Relaxed structures: CdGa4P4S

In CdGa4P4S, every Cd atom was replaced by Zn or Hg. Each began in the structure of CdGa4P4S, and the atoms and the lattice relaxed within its symmetry.

ZnGa4P4S (R3m), relaxed in PBEsol:
{"group": "R3m", "cell": {"a": 3.837, "c": 47.019}, "sites": [["Ga", "3a", 0, 0, 0.2023], ["Ga", "3a", 0, 0, 0.4021], ["Ga", "3a", 0, 0, 0.6024], ["Ga", "3a", 0, 0, 0.802], ["P", "3a", 0, 0, 0.1518], ["P", "3a", 0, 0, 0.552], ["P", "3a", 0, 0, 0.7516], ["P", "3a", 0, 0, 0.9523], ["S", "3a", 0, 0, 0.3529], ["Zn", "3a", 0, 0, 0.0014]]}

HgGa4P4S (R3m), relaxed in PBEsol:
{"group": "R3m", "cell": {"a": 3.875, "c": 48.318}, "sites": [["Ga", "3a", 0, 0, 0.2012], ["Ga", "3a", 0, 0, 0.4053], ["Ga", "3a", 0, 0, 0.5993], ["Ga", "3a", 0, 0, 0.8031], ["Hg", "3a", 0, 0, 0.9986], ["P", "3a", 0, 0, 0.1523], ["P", "3a", 0, 0, 0.5504], ["P", "3a", 0, 0, 0.7542], ["P", "3a", 0, 0, 0.9484], ["S", "3a", 0, 0, 0.358]]}

ZnGa4P4S (R3m), held on the lattice of CdGa4P4S, relaxed in r2SCAN:
{"group": "R3m", "cell": {"a": 3.885, "c": 48.457}, "sites": [["Ga", "3a", 0, 0, 0.2021], ["Ga", "3a", 0, 0, 0.4021], ["Ga", "3a", 0, 0, 0.6022], ["Ga", "3a", 0, 0, 0.802], ["P", "3a", 0, 0, 0.1519], ["P", "3a", 0, 0, 0.552], ["P", "3a", 0, 0, 0.7518], ["P", "3a", 0, 0, 0.9522], ["S", "3a", 0, 0, 0.3535], ["Zn", "3a", 0, 0, 0.0009]]}

ZnGa4P4S (R3m), held on the lattice of CdGa4P4S, relaxed in PBEsol:
{"group": "R3m", "cell": {"a": 3.874, "c": 48.215}, "sites": [["Ga", "3a", 0, 0, 0.1981], ["Ga", "3a", 0, 0, 0.3977], ["Ga", "3a", 0, 0, 0.598], ["Ga", "3a", 0, 0, 0.7979], ["P", "3a", 0, 0, 0.0477], ["P", "3a", 0, 0, 0.2483], ["P", "3a", 0, 0, 0.4479], ["P", "3a", 0, 0, 0.848], ["S", "3a", 0, 0, 0.6468], ["Zn", "3a", 0, 0, 0.9989]]}
